Relaxed crystal structures

Bi2Zr2O7 (Fd-3m), relaxed in r2SCAN:
{"group": "Fd-3m", "origin": 2, "cell": {"a": 10.724}, "sites": [["Bi", "16c", 0, 0, 0], ["Zr", "16d", 0.5, 0.5, 0.5], ["O", "8a", 0.125, 0.125, 0.125], ["O", "48f", 0.4166, 0.125, 0.125]]}

LuBi15Zr16O56 (R-3m), relaxed in r2SCAN:
{"group": "R-3m", "cell": {"a": 15.187, "c": 18.76}, "sites": [["Lu", "3a", 0, 0, 0], ["Bi", "9e", 0.5, 0, 0], ["Bi", "18g", 0.2398, 0, 0.5], ["Bi", "18h", 0.0864, 0.9136, 0.1494], ["Zr", "3b", 0, 0, 0.5], ["Zr", "9d", 0.5, 0, 0.5], ["Zr", "18f", 0.2527, 0, 0], ["Zr", "18h", 0.0834, 0.9166, 0.6675], ["O", "6c", 0, 0, 0.1154], ["O", "18h", 0.0694, 0.9306, 0.3219], ["O", "18h", 0.0722, 0.9278, 0.5498], ["O", "18h", 0.0939, 0.9061, 0.0293], ["O", "18h", 0.1026, 0.8974, 0.7699], ["O", "18h", 0.1665, 0.8335, 0.2084], ["O", "36i", 0.0288, 0.2552, 0.8902], ["O", "36i", 0.0307, 0.2676, 0.6352]]}

Bi15Zr16AsO56 (R-3m), relaxed in r2SCAN:
{"group": "R-3m", "cell": {"a": 15.302, "c": 18.649}, "sites": [["Bi", "9d", 0.5, 0, 0.5], ["Bi", "18f", 0.2399, 0, 0], ["Bi", "18h", 0.0895, 0.9105, 0.6456], ["Zr", "3a", 0, 0, 0], ["Zr", "9e", 0.5, 0, 0], ["Zr", "18g", 0.2586, 0, 0.5], ["Zr", "18h", 0.0827, 0.9173, 0.1661], ["As", "3b", 0, 0, 0.5], ["O", "6c", 0, 0, 0.4006], ["O", "18h", 0.0669, 0.9331, 0.8204], ["O", "18h", 0.0725, 0.9275, 0.0484], ["O", "18h", 0.1063, 0.8937, 0.2661], ["O", "18h", 0.1062, 0.8938, 0.5276], ["O", "18h", 0.1637, 0.8363, 0.7045], ["O", "36i", 0.0212, 0.261, 0.1329], ["O", "36i", 0.0279, 0.2546, 0.3897]]}

Bi15GaZr16O56 (R-3m), relaxed in r2SCAN:
{"group": "R-3m", "cell": {"a": 15.29, "c": 18.638}, "sites": [["Bi", "9d", 0.5, 0, 0.5], ["Bi", "18f", 0.2403, 0, 0], ["Bi", "18h", 0.0891, 0.9109, 0.6445], ["Ga", "3b", 0, 0, 0.5], ["Zr", "3a", 0, 0, 0], ["Zr", "9e", 0.5, 0, 0], ["Zr", "18g", 0.2585, 0, 0.5], ["Zr", "18h", 0.0827, 0.9173, 0.1659], ["O", "6c", 0, 0, 0.4076], ["O", "18h", 0.067, 0.933, 0.8208], ["O", "18h", 0.0726, 0.9274, 0.0483], ["O", "18h", 0.1053, 0.8947, 0.5274], ["O", "18h", 0.1063, 0.8937, 0.266], ["O", "18h", 0.1632, 0.8368, 0.7041], ["O", "36i", 0.0213, 0.2612, 0.1328], ["O", "36i", 0.0278, 0.2545, 0.3897]]}

Bi15AlZr16O56 (R-3m), relaxed in r2SCAN:
{"group": "R-3m", "cell": {"a": 15.255, "c": 18.649}, "sites": [["Bi", "9d", 0.5, 0, 0.5], ["Bi", "18f", 0.2406, 0, 0], ["Bi", "18h", 0.088, 0.912, 0.6447], ["Al", "3b", 0, 0, 0.5], ["Zr", "3a", 0, 0, 0], ["Zr", "9e", 0.5, 0, 0], ["Zr", "18g", 0.2573, 0, 0.5], ["Zr", "18h", 0.0829, 0.9171, 0.1661], ["O", "6c", 0, 0, 0.4094], ["O", "18h", 0.0675, 0.9325, 0.8213], ["O", "18h", 0.0727, 0.9273, 0.0484], ["O", "18h", 0.1027, 0.8973, 0.5269], ["O", "18h", 0.1057, 0.8943, 0.2667], ["O", "18h", 0.1631, 0.8369, 0.7045], ["O", "36i", 0.023, 0.2625, 0.1331], ["O", "36i", 0.0278, 0.2543, 0.3897]]}

YBi15Zr16O56 (R-3m), relaxed in r2SCAN:
{"group": "R-3m", "cell": {"a": 15.197, "c": 18.76}, "sites": [["Y", "3a", 0, 0, 0], ["Bi", "9e", 0.5, 0, 0], ["Bi", "18g", 0.2397, 0, 0.5], ["Bi", "18h", 0.0867, 0.9133, 0.1497], ["Zr", "3b", 0, 0, 0.5], ["Zr", "9d", 0.5, 0, 0.5], ["Zr", "18f", 0.2531, 0, 0], ["Zr", "18h", 0.0833, 0.9167, 0.6676], ["O", "6c", 0, 0, 0.1174], ["O", "18h", 0.0693, 0.9307, 0.3216], ["O", "18h", 0.0722, 0.9278, 0.5497], ["O", "18h", 0.0948, 0.9052, 0.0294], ["O", "18h", 0.1028, 0.8972, 0.7698], ["O", "18h", 0.1666, 0.8334, 0.2084], ["O", "36i", 0.0288, 0.2552, 0.8902], ["O", "36i", 0.0302, 0.2671, 0.6352]]}

Bi15Zr16SbO56 (R-3m), relaxed in r2SCAN:
{"group": "R-3m", "cell": {"a": 15.235, "c": 18.729}, "sites": [["Bi", "9d", 0.5, 0, 0.5], ["Bi", "18f", 0.2396, 0, 0], ["Bi", "18h", 0.0876, 0.9124, 0.6491], ["Zr", "3a", 0, 0, 0], ["Zr", "9e", 0.5, 0, 0], ["Zr", "18g", 0.255, 0, 0.5], ["Zr", "18h", 0.0831, 0.9169, 0.1672], ["Sb", "3b", 0, 0, 0.5], ["O", "6c", 0, 0, 0.3837], ["O", "18h", 0.0687, 0.9313, 0.8211], ["O", "18h", 0.0722, 0.9278, 0.0495], ["O", "18h", 0.0982, 0.9018, 0.5287], ["O", "18h", 0.1038, 0.8962, 0.2688], ["O", "18h", 0.1661, 0.8339, 0.7075], ["O", "36i", 0.0285, 0.255, 0.3901], ["O", "36i", 0.0277, 0.2653, 0.1346]]}

Bi15ScZr16O56 (R-3m), relaxed in r2SCAN:
{"group": "R-3m", "cell": {"a": 15.19, "c": 18.729}, "sites": [["Bi", "9d", 0.5, 0, 0.5], ["Bi", "18f", 0.2401, 0, 0], ["Bi", "18h", 0.0865, 0.9135, 0.6478], ["Sc", "3b", 0, 0, 0.5], ["Zr", "3a", 0, 0, 0], ["Zr", "9e", 0.5, 0, 0], ["Zr", "18g", 0.2533, 0, 0.5], ["Zr", "18h", 0.0833, 0.9167, 0.1672], ["O", "6c", 0, 0, 0.3927], ["O", "18h", 0.0691, 0.9309, 0.8221], ["O", "18h", 0.0724, 0.9276, 0.0494], ["O", "18h", 0.0953, 0.9047, 0.5283], ["O", "18h", 0.1031, 0.8969, 0.2694], ["O", "18h", 0.1654, 0.8346, 0.7075], ["O", "36i", 0.0284, 0.2549, 0.3901], ["O", "36i", 0.0294, 0.2668, 0.1348]]}
